Relaxed structures from a DFT study of these cases:
- H2O adsorbed on a full inhibitor layer of (dimethylamino)trimethylsilane (bound by SiMe3(NMe2) + H* → SiC3H9* + C2H7N; 2.7 per nm²) on amorphous MoO3 with 4.1 OH per nm² (a model of molybdenum's native oxide)
- the reaction C3H9OSi* + H2O → C3H10OSi + OH* at a full inhibitor layer of (dimethylamino)trimethylsilane (bound by SiMe3(NMe2) + H* → SiC3H9* + C2H7N; 2.7 per nm²) on amorphous MoO3 with 4.1 OH per nm² (a model of molybdenum's native oxide)
- the reaction C3H9Si* + H2O → C3H10OSi + H* at a full inhibitor layer of (dimethylamino)trimethylsilane (bound by SiMe3(NMe2) + H* → SiC3H9* + C2H7N; 2.7 per nm²) on amorphous MoO3 with 4.1 OH per nm² (a model of molybdenum's native oxide)

They can include metastable forms and reference structures, such as a clean host or a free molecule. Learned potentials proposed many of the starting structures, and made any amorphous part.

A slab (C12H40Mo24O76Si4), relaxed in r2SCAN+rVV10 with the first 43 atoms held:
156
Lattice="13 0 0 -6.5 11.2583 0 0 0 30" pbc="T T F"
O -2.151 4.494 6
O -0.95 9.185 7.229
O 8.567 1.091 7.396
Mo -2.117 4.834 7.626
O -1.539 6.527 7.747
O 6.435 5.624 7.984
O 9.152 5.327 8.115
O -0.499 4.087 8.322
O 10.257 3.019 8.43
O 5.813 8.746 8.506
O 2.169 2.164 8.592
O 3.189 4.625 8.637
Mo -1.074 8.255 8.609
O 0.763 7.199 8.722
Mo 8.963 1.84 8.828
O 2.924 8.847 8.979
O 7.749 3.328 9.081
Mo 7.602 5.463 9.164
O -2.623 8.65 9.317
O 4.824 2.537 9.488
Mo 2.947 3.269 9.6
O 0.022 9.267 9.84
O 9.829 0.616 9.915
O -0.38 1.605 9.937
O 7.693 7.056 9.885
Mo 1.635 8.255 9.87
Mo -0.291 3.282 9.985
O -5.095 9.765 10.029
O 7.378 1.193 10.089
Mo 6.277 8.704 10.109
O -2.503 11.09 10.23
Mo 6.331 2.698 10.397
O 1.331 3.843 10.587
O 6.424 4.612 10.554
O -1.199 6.78 10.633
O 5.244 7.024 10.683
O 5.21 9.742 10.908
Mo -3.538 9.984 10.949
O 9.081 5.018 10.977
O -1.529 3.874 11.064
O 2.178 7.141 11.236
O 3.85 4.557 11.278
O 2.118 9.838 11.312
O 3.048 2.064 11.447
Mo 9.006 0.256 11.626
O 9.048 2.453 11.696
Mo 4.912 5.756 11.891
O -2.703 8.594 11.989
O 5.981 2.447 12.053
Mo 9.662 4.033 12.275
Mo -1.501 7.234 12.26
O 7.204 8.303 12.373
O -4.093 10.892 12.354
O 10.305 0.212 12.673
O 0.162 7.747 12.769
O 7.518 0.499 12.858
O -2.133 5.75 12.948
O 0.812 1.927 12.961
Mo 2.744 1.67 13.108
O 6.081 5.06 13.091
O 3.934 6.703 13.07
Mo 2.012 7.234 13.214
O 11.094 3.054 13.427
O 4.529 0.827 13.578
O 8.605 4.404 13.611
O 3.156 3.088 13.918
Mo 6.256 1.153 14
O 1.576 5.89 14.134
Mo 7.116 8.383 14.107
Mo -0.505 2.298 14.201
O 2.315 8.571 14.236
O -1.839 8.032 14.499
O 6.581 2.824 14.646
O 5.732 9.344 14.602
O 7.025 6.72 14.763
O 2.117 0.701 14.922
Mo 6.751 4.748 14.924
O -4.431 9.092 14.85
H 2.972 9.809 14.964
O 12.065 0.859 15.076
O 0.18 3.419 15.307
O 6.515 0.2 15.358
O 3.45 10.56 15.417
H -0.679 4.821 15.766
O 5.34 4.882 15.806
O -2.551 10.291 15.916
Mo -2.549 8.32 16.034
O -1.324 5.467 16.133
O 10.245 3.176 16.187
O 8.019 4.693 16.185
H 2.718 3.682 16.35
O -3.519 6.848 16.282
Mo 5.023 10.421 16.341
Mo -4.237 10.927 16.343
H 1.497 6.963 16.489
O -6.021 10.551 16.609
Mo 9.997 4.794 16.651
H 1.776 8.693 16.726
H 5.425 1.982 17.134
H 0.22 2.885 17.107
O 4.773 8.955 17.111
C 1.593 7.749 17.242
O -1.222 8.134 17.237
H 6.584 7.376 17.291
C 2.777 3.821 17.432
O -3.957 9.191 17.49
H 8.127 0.505 17.569
O 2.603 0.887 17.616
H 3.545 4.58 17.606
O 11.15 0.347 17.702
H 1.823 4.205 17.79
H 2.474 7.519 17.846
H -0.605 1.855 17.857
H 8.642 2.155 17.914
O 0.082 2.519 17.993
C 5.105 1.985 18.178
C 8.517 1.163 18.349
Si 3.277 2.284 18.335
O 9.97 4.787 18.342
H 7.491 6.244 18.292
C 7.001 7.219 18.284
Si 0.073 7.839 18.289
H 5.39 1.025 18.612
H -0.333 5.404 18.567
H 5.666 2.773 18.688
Si -4.791 8.543 18.795
H 0.374 10.217 18.882
Si 10.126 0.559 19.04
H 6.16 7.185 18.982
H 7.77 1.233 19.144
H 6.609 10.447 19.141
C -0.178 6.259 19.227
H 3.036 9.408 19.211
H -2.993 6.974 19.422
C 0.046 9.322 19.414
H 11.012 2.776 19.686
C -5.601 9.957 19.708
H 0.738 6.073 19.799
H -0.964 9.501 19.787
H -1.007 6.299 19.934
C -3.537 7.77 19.931
C 3.489 10.155 19.864
H -4.861 10.719 19.965
H 1.624 2.299 20.137
C 2.714 2.268 20.101
C 10.922 1.798 20.162
H 4.471 9.787 20.168
H -2.826 8.493 20.331
H 0.703 9.176 20.273
H 11.919 1.476 20.473
H 3.067 1.386 20.64
H 3.099 3.151 20.618
H 6.971 9.586 20.644
H -4.057 7.31 20.777
H 2.871 10.241 20.762
H 10.31 1.913 21.061

A slab (C12H38Mo24O75Si4), relaxed in r2SCAN+rVV10 with the first 43 atoms held:
153
Lattice="13 0 0 -6.5 11.2583 0 0 0 30" pbc="T T F"
O -2.151 4.494 6
O -0.95 9.185 7.229
O 8.567 1.091 7.396
Mo -2.117 4.834 7.626
O -1.539 6.527 7.747
O 6.435 5.624 7.984
O 9.152 5.327 8.115
O -0.499 4.087 8.322
O 10.257 3.019 8.43
O 5.813 8.746 8.506
O 2.169 2.164 8.592
O 3.189 4.625 8.637
Mo -1.074 8.255 8.609
O 0.763 7.199 8.722
Mo 8.963 1.84 8.828
O 2.924 8.847 8.979
O 7.749 3.328 9.081
Mo 7.602 5.463 9.164
O -2.623 8.65 9.317
O 4.824 2.537 9.488
Mo 2.947 3.269 9.6
O 0.022 9.267 9.84
O 9.829 0.616 9.915
O -0.38 1.605 9.937
O 7.693 7.056 9.885
Mo 1.635 8.255 9.87
Mo -0.291 3.282 9.985
O -5.095 9.765 10.029
O 7.378 1.193 10.089
Mo 6.277 8.704 10.109
O -2.503 11.09 10.23
Mo 6.331 2.698 10.397
O 1.331 3.843 10.587
O 6.424 4.612 10.554
O -1.199 6.78 10.633
O 5.244 7.024 10.683
O 5.21 9.742 10.908
Mo -3.538 9.984 10.949
O 9.081 5.018 10.977
O -1.529 3.874 11.064
O 2.178 7.141 11.236
O 3.85 4.557 11.278
O 2.118 9.838 11.312
O 3.024 2.074 11.47
Mo 9.003 0.257 11.627
O 9.046 2.454 11.7
Mo 4.914 5.755 11.89
O -2.701 8.595 11.988
O 5.979 2.452 12.053
Mo 9.664 4.034 12.278
Mo -1.499 7.236 12.258
O 7.235 8.284 12.358
O -4.09 10.891 12.356
O 10.298 0.213 12.68
O 7.51 0.5 12.848
O 0.168 7.746 12.754
O 0.795 1.906 13.041
O -2.13 5.756 12.958
Mo 2.724 1.674 13.132
O 6.088 5.072 13.089
O 3.934 6.7 13.07
Mo 2.009 7.212 13.199
O 11.097 3.054 13.434
O 4.528 0.846 13.589
O 8.605 4.419 13.607
Mo 6.259 1.167 13.997
O 3.141 3.085 13.951
O 1.562 5.852 14.087
Mo 7.114 8.407 14.085
O 2.294 8.549 14.232
Mo -0.543 2.283 14.271
O -1.79 8.062 14.48
O 5.742 9.427 14.503
O 6.605 2.839 14.638
O 6.962 6.761 14.774
O -4.43 9.099 14.843
Mo 6.747 4.767 14.928
H 2.891 9.77 14.941
O 2.126 0.683 14.955
O 11.991 0.842 15.142
O 6.525 0.209 15.349
O 0.129 3.389 15.385
O 3.373 10.52 15.406
O 5.334 4.857 15.815
H -0.642 4.832 15.851
O -2.548 10.287 15.916
Mo -2.487 8.367 16.016
O 10.237 3.289 16.128
O 8.018 4.757 16.177
O -1.257 5.508 16.218
O -3.483 6.886 16.245
H 1.85 8.017 16.315
Mo 4.955 10.322 16.283
Mo -4.288 10.886 16.359
H 2.6 3.704 16.562
Mo 10.013 4.897 16.645
H 1.379 6.342 16.623
O -6.038 10.514 16.601
H 5.225 2.231 16.73
O 4.814 8.763 16.886
C 1.605 7.299 17.095
O -1.152 8.184 17.216
H 6.645 7.272 17.415
H 8.793 1.854 17.512
O -3.945 9.176 17.49
O 2.54 0.83 17.674
C 2.585 3.698 17.655
H 2.501 7.171 17.711
O 11.094 0.062 17.758
C 5.134 2 17.793
H -0.821 2.867 17.781
H 5.531 0.995 17.952
H 1.55 3.818 17.981
H 3.159 4.567 17.989
H 0.806 10.275 18.053
Si 0.227 7.896 18.16
Si 3.368 2.163 18.327
H 5.769 2.711 18.329
O 9.964 4.854 18.339
H 7.644 6.175 18.372
C 7.121 7.132 18.385
C 8.984 1.755 18.581
C -0.903 2.463 18.791
Si -4.724 8.523 18.824
Si 10.728 1.218 18.928
C 0.612 9.573 18.868
H 8.289 1.019 18.992
H 0.038 1.958 19.029
H -0.721 5.785 19.011
H 8.786 2.72 19.052
H 6.321 7.071 19.129
H 6.48 10.224 19.134
H -1.039 3.293 19.488
C -0.166 6.617 19.45
H -2.861 7.06 19.514
H 1.504 9.53 19.499
H -0.212 9.964 19.47
C -5.647 9.892 19.694
H 0.782 6.221 19.828
H -5.009 10.76 19.876
C -3.38 7.912 19.954
C 3.172 1.978 20.168
H -2.651 8.697 20.169
H -0.736 7.003 20.294
H 3.596 1.032 20.514
H 2.124 2.013 20.471
C 10.788 0.387 20.594
H 3.722 10.711 20.592
H 3.695 2.786 20.685
H 7.007 9.522 20.663
H 11.806 0.17 20.917
H -3.808 7.579 20.903
H 10.329 1.046 21.338

A slab (C9H30Mo24O75Si3), relaxed in r2SCAN+rVV10 with the first 43 atoms held:
141
Lattice="13 0 0 -6.5 11.2583 0 0 0 30" pbc="T T F"
O -2.151 4.494 6
O -0.95 9.185 7.229
O 8.567 1.091 7.396
Mo -2.117 4.834 7.626
O -1.539 6.527 7.747
O 6.435 5.624 7.984
O 9.152 5.327 8.115
O -0.499 4.087 8.322
O 10.257 3.019 8.43
O 5.813 8.746 8.506
O 2.169 2.164 8.592
O 3.189 4.625 8.637
Mo -1.074 8.255 8.609
O 0.763 7.199 8.722
Mo 8.963 1.84 8.828
O 2.924 8.847 8.979
O 7.749 3.328 9.081
Mo 7.602 5.463 9.164
O -2.623 8.65 9.317
O 4.824 2.537 9.488
Mo 2.947 3.269 9.6
O 0.022 9.267 9.84
O 9.829 0.616 9.915
O -0.38 1.605 9.937
O 7.693 7.056 9.885
Mo 1.635 8.255 9.87
Mo -0.291 3.282 9.985
O -5.095 9.765 10.029
O 7.378 1.193 10.089
Mo 6.277 8.704 10.109
O -2.503 11.09 10.23
Mo 6.331 2.698 10.397
O 1.331 3.843 10.587
O 6.424 4.612 10.554
O -1.199 6.78 10.633
O 5.244 7.024 10.683
O 5.21 9.742 10.908
Mo -3.538 9.984 10.949
O 9.081 5.018 10.977
O -1.529 3.874 11.064
O 2.178 7.141 11.236
O 3.85 4.557 11.278
O 2.118 9.838 11.312
O 3.004 2.071 11.501
Mo 9.009 0.256 11.629
O 9.044 2.456 11.704
Mo 4.917 5.755 11.881
O -2.694 8.591 11.97
O 5.994 2.454 12.056
Mo 9.666 4.036 12.278
Mo -1.487 7.245 12.258
O 7.155 8.223 12.265
O -4.097 10.881 12.359
O 10.314 0.211 12.669
O 0.2 7.732 12.736
O 7.541 0.504 12.895
O -2.131 5.773 12.957
O 0.816 1.902 13.132
O 6.106 5.062 13.069
O 3.923 6.669 13.075
Mo 2.741 1.654 13.17
Mo 1.962 7.046 13.201
O 11.084 3.039 13.44
O 4.572 0.808 13.536
O 8.621 4.424 13.619
O 1.482 5.55 13.799
Mo 6.264 1.171 14.011
O 3.212 3.053 13.98
Mo 7.238 8.366 13.994
Mo -0.561 2.294 14.307
O -1.652 8.174 14.429
O 2.213 8.143 14.506
O -4.15 8.777 14.454
O 6.091 9.611 14.583
O 6.585 2.856 14.651
O 6.946 6.769 14.746
Mo 6.718 4.783 14.907
O 2.273 0.652 14.997
H 2.941 9.372 14.992
O 11.99 0.849 15.198
O 3.458 10.194 15.293
O 6.462 0.231 15.394
O 0.056 3.433 15.41
O 5.285 4.921 15.747
H -0.771 4.906 15.767
Mo -2.516 8.362 15.906
H 2.584 4.662 15.972
O -1.411 5.576 16.097
O 10.213 3.267 16.207
O 7.972 4.79 16.197
Mo 5.023 10.257 16.193
O -3.538 6.979 16.31
O -3.125 10.013 16.39
Mo 2.115 0.239 16.722
H 4.824 2.469 16.732
Mo 9.926 4.88 16.667
O 5.136 8.73 16.876
O -5.919 10.701 16.904
C 2.379 4.769 17.038
H 1.82 7.835 16.967
H 1.325 5.027 17.153
O -1.22 8.288 17.185
H 1.583 9.571 17.18
O 1.876 1.965 17.29
H 2.987 5.596 17.418
H 8.714 1.851 17.542
O 4.487 11.25 17.617
C 1.563 8.606 17.694
C 4.595 2.75 17.765
H -0.941 2.749 17.955
Si 2.804 3.222 17.961
H 5.237 3.599 18.011
O 3.046 0.087 18.419
H 4.854 1.914 18.415
O 9.939 4.888 18.355
Si -0.108 8.316 18.437
H -2.824 10.618 18.449
H 2.338 8.615 18.465
C 8.85 1.562 18.584
H -0.131 5.861 18.641
H 8.147 0.757 18.811
Si 10.593 0.999 18.901
C -1.099 2.313 18.943
H -0.612 10.685 18.957
H 8.601 2.423 19.209
H -0.156 1.869 19.27
C -0.27 6.696 19.329
C -0.591 9.751 19.526
H -1.364 3.116 19.634
C 2.351 3.337 19.761
H -1.259 6.589 19.778
H 1.329 3.695 19.899
H -1.564 9.605 20.002
H 0.479 6.615 20.122
H 2.451 2.366 20.249
H 3.024 4.039 20.262
H 0.141 9.881 20.329
H 3.464 10.367 20.37
C 4.174 11.195 20.428
H 5.173 10.778 20.569
H 10.428 0.524 21.317

A slab (C12H40Mo24O76Si4), relaxed in r2SCAN+rVV10 with the first 43 atoms held:
156
Lattice="13 0 0 -6.5 11.2583 0 0 0 30" pbc="T T F"
O -2.151 4.494 6
O -0.95 9.185 7.229
O 8.567 1.091 7.396
Mo -2.117 4.834 7.626
O -1.539 6.527 7.747
O 6.435 5.624 7.984
O 9.152 5.327 8.115
O -0.499 4.087 8.322
O 10.257 3.019 8.43
O 5.813 8.746 8.506
O 2.169 2.164 8.592
O 3.189 4.625 8.637
Mo -1.074 8.255 8.609
O 0.763 7.199 8.722
Mo 8.963 1.84 8.828
O 2.924 8.847 8.979
O 7.749 3.328 9.081
Mo 7.602 5.463 9.164
O -2.623 8.65 9.317
O 4.824 2.537 9.488
Mo 2.947 3.269 9.6
O 0.022 9.267 9.84
O 9.829 0.616 9.915
O -0.38 1.605 9.937
O 7.693 7.056 9.885
Mo 1.635 8.255 9.87
Mo -0.291 3.282 9.985
O -5.095 9.765 10.029
O 7.378 1.193 10.089
Mo 6.277 8.704 10.109
O -2.503 11.09 10.23
Mo 6.331 2.698 10.397
O 1.331 3.843 10.587
O 6.424 4.612 10.554
O -1.199 6.78 10.633
O 5.244 7.024 10.683
O 5.21 9.742 10.908
Mo -3.538 9.984 10.949
O 9.081 5.018 10.977
O -1.529 3.874 11.064
O 2.178 7.141 11.236
O 3.85 4.557 11.278
O 2.118 9.838 11.312
O 3.049 2.064 11.448
Mo 9.008 0.256 11.625
O 9.05 2.451 11.693
Mo 4.912 5.756 11.891
O -2.702 8.595 11.989
O 5.982 2.447 12.053
Mo 9.666 4.031 12.273
Mo -1.499 7.236 12.26
O 7.203 8.302 12.372
O -4.093 10.892 12.354
O 10.306 0.211 12.673
O 0.163 7.75 12.769
O 7.519 0.499 12.858
O -2.129 5.751 12.949
O 0.814 1.926 12.961
Mo 2.746 1.669 13.109
O 6.083 5.059 13.089
O 3.935 6.703 13.071
Mo 2.014 7.234 13.214
O 11.096 3.054 13.427
O 4.531 0.825 13.577
O 8.609 4.401 13.609
O 3.158 3.086 13.92
Mo 6.258 1.152 13.999
O 1.576 5.889 14.132
Mo 7.117 8.382 14.106
Mo -0.503 2.298 14.201
O 2.316 8.57 14.237
O -1.838 8.032 14.499
O 6.584 2.822 14.644
O 5.733 9.342 14.601
O 7.026 6.718 14.762
O 2.117 0.699 14.922
Mo 6.753 4.746 14.922
O -4.429 9.09 14.851
H 2.972 9.809 14.963
O 12.066 0.858 15.076
O 0.183 3.417 15.307
O 6.516 0.199 15.358
O 3.45 10.559 15.418
H -0.677 4.817 15.769
O 5.342 4.878 15.803
O -2.55 10.289 15.918
Mo -2.549 8.317 16.034
O -1.322 5.462 16.136
O 10.244 3.172 16.186
O 8.021 4.691 16.183
O -3.518 6.845 16.28
Mo 5.023 10.418 16.342
Mo -4.237 10.924 16.343
H 2.715 3.679 16.354
H 1.495 6.95 16.492
O -6.021 10.549 16.608
Mo 9.997 4.79 16.651
H 1.776 8.68 16.725
H 5.424 1.983 17.129
H 0.219 2.881 17.107
O 4.772 8.95 17.11
C 1.591 7.738 17.243
O -1.222 8.129 17.237
H 6.585 7.372 17.29
C 2.776 3.816 17.436
O -3.957 9.188 17.49
H 8.132 0.519 17.579
O 2.603 0.883 17.616
H 3.543 4.576 17.611
O 11.15 0.341 17.706
H 1.822 4.199 17.797
H 2.472 7.506 17.848
H -0.61 1.853 17.856
H 8.648 2.164 17.952
O 0.078 2.517 17.993
C 5.106 1.981 18.175
Si 3.279 2.278 18.336
O 9.969 4.781 18.342
H 7.49 6.24 18.293
C 7.001 7.216 18.284
Si 0.071 7.832 18.289
C 8.524 1.164 18.37
H 5.393 1.019 18.603
H -0.338 5.399 18.572
H 5.668 2.767 18.687
Si -4.791 8.539 18.795
H 0.378 10.211 18.877
Si 10.133 0.548 19.049
H 6.159 7.183 18.981
H 6.613 10.447 19.141
H 7.778 1.22 19.166
C -0.182 6.254 19.231
H 3.03 9.401 19.208
H -2.997 6.965 19.423
C 0.047 9.318 19.411
H 11.03 2.758 19.704
C -5.598 9.954 19.709
H 0.733 6.068 19.803
H -0.963 9.5 19.782
H -1.011 6.297 19.937
C -3.537 7.764 19.931
C 3.493 10.14 19.863
H -4.857 10.714 19.968
H 1.628 2.29 20.141
C 2.718 2.259 20.103
C 10.94 1.778 20.175
H 4.474 9.763 20.156
H -2.822 8.486 20.328
H 0.702 9.173 20.272
H 11.937 1.45 20.479
H 3.073 1.377 20.639
H 3.103 3.142 20.62
H 6.971 9.583 20.643
H -4.058 7.308 20.778
H 2.882 10.222 20.766
H 10.332 1.89 21.078

A slab (C12H40Mo24O76Si4), relaxed in r2SCAN+rVV10 with the first 43 atoms held:
156
Lattice="13 0 0 -6.5 11.2583 0 0 0 30" pbc="T T F"
O -2.151 4.494 6
O -0.95 9.185 7.229
O 8.567 1.091 7.396
Mo -2.117 4.834 7.626
O -1.539 6.527 7.747
O 6.435 5.624 7.984
O 9.152 5.327 8.115
O -0.499 4.087 8.322
O 10.257 3.019 8.43
O 5.813 8.746 8.506
O 2.169 2.164 8.592
O 3.189 4.625 8.637
Mo -1.074 8.255 8.609
O 0.763 7.199 8.722
Mo 8.963 1.84 8.828
O 2.924 8.847 8.979
O 7.749 3.328 9.081
Mo 7.602 5.463 9.164
O -2.623 8.65 9.317
O 4.824 2.537 9.488
Mo 2.947 3.269 9.6
O 0.022 9.267 9.84
O 9.829 0.616 9.915
O -0.38 1.605 9.937
O 7.693 7.056 9.885
Mo 1.635 8.255 9.87
Mo -0.291 3.282 9.985
O -5.095 9.765 10.029
O 7.378 1.193 10.089
Mo 6.277 8.704 10.109
O -2.503 11.09 10.23
Mo 6.331 2.698 10.397
O 1.331 3.843 10.587
O 6.424 4.612 10.554
O -1.199 6.78 10.633
O 5.244 7.024 10.683
O 5.21 9.742 10.908
Mo -3.538 9.984 10.949
O 9.081 5.018 10.977
O -1.529 3.874 11.064
O 2.178 7.141 11.236
O 3.85 4.557 11.278
O 2.118 9.838 11.312
O 3.049 2.064 11.448
Mo 9.007 0.256 11.626
O 9.049 2.452 11.694
Mo 4.913 5.755 11.891
O -2.702 8.595 11.989
O 5.981 2.447 12.053
Mo 9.665 4.032 12.273
Mo -1.5 7.235 12.26
O 7.203 8.301 12.373
O -4.093 10.892 12.354
O 10.306 0.212 12.673
O 0.163 7.749 12.769
O 7.518 0.499 12.858
O -2.13 5.751 12.95
O 0.813 1.927 12.96
Mo 2.745 1.67 13.109
O 6.083 5.059 13.089
O 3.935 6.702 13.071
Mo 2.013 7.233 13.214
O 11.095 3.054 13.427
O 4.53 0.826 13.577
O 8.608 4.403 13.61
O 3.157 3.086 13.92
Mo 6.257 1.152 13.999
O 1.576 5.889 14.132
Mo 7.116 8.382 14.106
Mo -0.504 2.298 14.201
O 2.315 8.569 14.237
O -1.839 8.033 14.499
O 6.584 2.823 14.644
O 5.733 9.343 14.601
O 7.024 6.718 14.762
O 2.115 0.7 14.921
Mo 6.753 4.746 14.921
O -4.43 9.09 14.851
H 2.971 9.809 14.961
O 12.065 0.858 15.075
O 0.181 3.418 15.307
O 6.515 0.199 15.358
O 3.449 10.56 15.414
H -0.679 4.819 15.768
O 5.341 4.878 15.803
O -2.552 10.29 15.918
Mo -2.551 8.319 16.033
O -1.324 5.464 16.135
O 10.244 3.173 16.187
O 8.02 4.692 16.183
H 2.711 3.681 16.349
O -3.52 6.846 16.279
Mo 5.021 10.42 16.339
Mo -4.239 10.926 16.343
H 1.492 6.958 16.491
O -6.023 10.55 16.608
Mo 9.996 4.791 16.65
H 1.772 8.689 16.725
H 5.42 1.986 17.129
H 0.216 2.882 17.106
O 4.769 8.952 17.108
C 1.588 7.746 17.243
O -1.225 8.131 17.237
H 6.582 7.373 17.288
C 2.771 3.82 17.431
O -3.96 9.189 17.49
H 8.125 0.515 17.565
O 2.6 0.886 17.616
H 3.539 4.58 17.605
O 11.147 0.344 17.701
H 1.817 4.203 17.79
H 2.47 7.515 17.847
H -0.612 1.854 17.856
H 8.64 2.162 17.929
O 0.076 2.518 17.992
C 5.101 1.987 18.174
Si 3.274 2.283 18.333
O 9.968 4.784 18.341
H 7.488 6.241 18.29
C 6.998 7.217 18.282
Si 0.068 7.838 18.29
C 8.515 1.164 18.353
H 5.389 1.026 18.606
H -0.338 5.404 18.573
H 5.663 2.775 18.685
Si -4.795 8.54 18.794
H 0.368 10.218 18.876
Si 10.123 0.553 19.04
H 6.157 7.182 18.979
H 7.768 1.226 19.148
H 6.605 10.445 19.138
C -0.183 6.26 19.232
H 3.021 9.406 19.203
H -3 6.968 19.424
C 0.039 9.325 19.41
H 11.014 2.766 19.693
C -5.605 9.954 19.707
H 0.733 6.075 19.804
H -0.972 9.504 19.78
H -1.012 6.302 19.938
C -3.542 7.766 19.931
C 3.482 10.147 19.857
H -4.866 10.716 19.965
H 1.621 2.297 20.137
C 2.711 2.266 20.1
C 10.924 1.786 20.166
H 4.464 9.771 20.153
H -2.829 8.489 20.33
H 0.694 9.182 20.272
H 11.92 1.461 20.473
H 3.065 1.384 20.638
H 3.096 3.149 20.617
H 6.965 9.583 20.641
H -4.064 7.309 20.778
H 2.87 10.231 20.758
H 10.313 1.899 21.066

A slab (C12H38Mo24O75Si4), relaxed in r2SCAN+rVV10 with the first 43 atoms held:
153
Lattice="13 0 0 -6.5 11.2583 0 0 0 30" pbc="T T F"
O -2.151 4.494 6
O -0.95 9.185 7.229
O 8.567 1.091 7.396
Mo -2.117 4.834 7.626
O -1.539 6.527 7.747
O 6.435 5.624 7.984
O 9.152 5.327 8.115
O -0.499 4.087 8.322
O 10.257 3.019 8.43
O 5.813 8.746 8.506
O 2.169 2.164 8.592
O 3.189 4.625 8.637
Mo -1.074 8.255 8.609
O 0.763 7.199 8.722
Mo 8.963 1.84 8.828
O 2.924 8.847 8.979
O 7.749 3.328 9.081
Mo 7.602 5.463 9.164
O -2.623 8.65 9.317
O 4.824 2.537 9.488
Mo 2.947 3.269 9.6
O 0.022 9.267 9.84
O 9.829 0.616 9.915
O -0.38 1.605 9.937
O 7.693 7.056 9.885
Mo 1.635 8.255 9.87
Mo -0.291 3.282 9.985
O -5.095 9.765 10.029
O 7.378 1.193 10.089
Mo 6.277 8.704 10.109
O -2.503 11.09 10.23
Mo 6.331 2.698 10.397
O 1.331 3.843 10.587
O 6.424 4.612 10.554
O -1.199 6.78 10.633
O 5.244 7.024 10.683
O 5.21 9.742 10.908
Mo -3.538 9.984 10.949
O 9.081 5.018 10.977
O -1.529 3.874 11.064
O 2.178 7.141 11.236
O 3.85 4.557 11.278
O 2.118 9.838 11.312
O 3.056 2.072 11.45
Mo 9.007 0.256 11.624
O 9.051 2.451 11.697
Mo 4.914 5.754 11.89
O -2.706 8.594 11.988
O 5.983 2.446 12.053
Mo 9.664 4.032 12.277
Mo -1.504 7.234 12.259
O 7.188 8.297 12.379
O -4.092 10.9 12.35
O 10.305 0.209 12.671
O 0.162 7.736 12.77
O 7.518 0.494 12.856
O 0.835 1.979 12.978
O -2.139 5.755 12.951
Mo 2.752 1.681 13.112
O 6.082 5.057 13.092
O 3.933 6.696 13.071
Mo 2.009 7.211 13.211
O 11.103 3.076 13.438
O 4.537 0.811 13.574
O 8.604 4.4 13.61
O 3.204 3.081 13.931
Mo 6.259 1.143 13.999
O 1.572 5.857 14.117
Mo 7.1 8.375 14.112
Mo -0.51 2.29 14.215
O 2.305 8.542 14.242
O -1.837 8.045 14.483
O 6.583 2.819 14.643
O 5.701 9.308 14.611
O 7.019 6.713 14.766
O 2.117 0.709 14.923
Mo 6.74 4.739 14.925
O -4.445 9.097 14.853
H 2.936 9.78 14.941
O 12.051 0.784 14.972
O 6.522 0.192 15.358
O 0.128 3.338 15.4
O 3.398 10.539 15.402
H -0.672 4.773 15.831
O 5.327 4.866 15.808
O -2.565 10.298 15.906
Mo -2.549 8.339 16.015
O 10.217 3.192 16.192
O 8.008 4.703 16.186
O -1.309 5.451 16.157
O -3.508 6.856 16.266
Mo 4.978 10.449 16.309
Mo -4.268 10.92 16.334
H 2.591 3.759 16.427
Mo 9.99 4.814 16.648
H 1.556 6.991 16.551
O -6.033 10.555 16.584
H 1.763 8.744 16.657
H 5.224 2.236 16.764
O 4.765 9.012 17.149
C 1.613 7.836 17.242
O -1.216 8.17 17.216
H 6.552 7.399 17.323
C 2.477 3.746 17.513
O -3.962 9.191 17.484
O 11.134 0.431 17.597
O 2.55 0.874 17.639
H 8.24 0.907 17.642
H 1.41 3.789 17.741
C 5.081 2.134 17.842
H 2.952 4.652 17.902
H 2.497 7.694 17.87
H 5.503 1.174 18.146
H 8.679 2.517 18.218
Si 3.286 2.269 18.275
H 5.659 2.931 18.319
O 9.959 4.809 18.342
H 7.493 6.248 18.271
C 7.003 7.223 18.298
Si 0.087 7.962 18.272
C 8.632 1.465 18.496
H -0.399 5.577 18.616
H 0.352 10.37 18.702
Si -4.781 8.542 18.794
Si 10.296 0.82 19.008
H 6.185 7.174 19.023
H 6.637 10.455 19.124
H 7.924 1.361 19.323
H -1.488 2.942 19.268
C -0.161 6.417 19.271
C 0.063 9.509 19.308
H -2.998 6.957 19.424
H 3.108 9.732 19.367
H -0.934 9.697 19.711
C -5.584 9.961 19.706
H 0.779 6.188 19.783
C 11.348 2.063 19.895
C -3.512 7.78 19.922
H -0.946 6.5 20.022
C 3.617 10.492 19.966
H -4.838 10.714 19.972
C 2.993 2.167 20.108
H 0.76 9.435 20.146
H -0.685 1.63 20.161
H 1.926 2.144 20.337
H -2.775 8.504 20.272
H 4.581 10.086 20.272
H 3.456 1.277 20.541
H 3.422 3.04 20.605
H 6.97 9.594 20.634
H 10.863 2.403 20.813
H -4.013 7.361 20.799
H 3.02 10.664 20.865
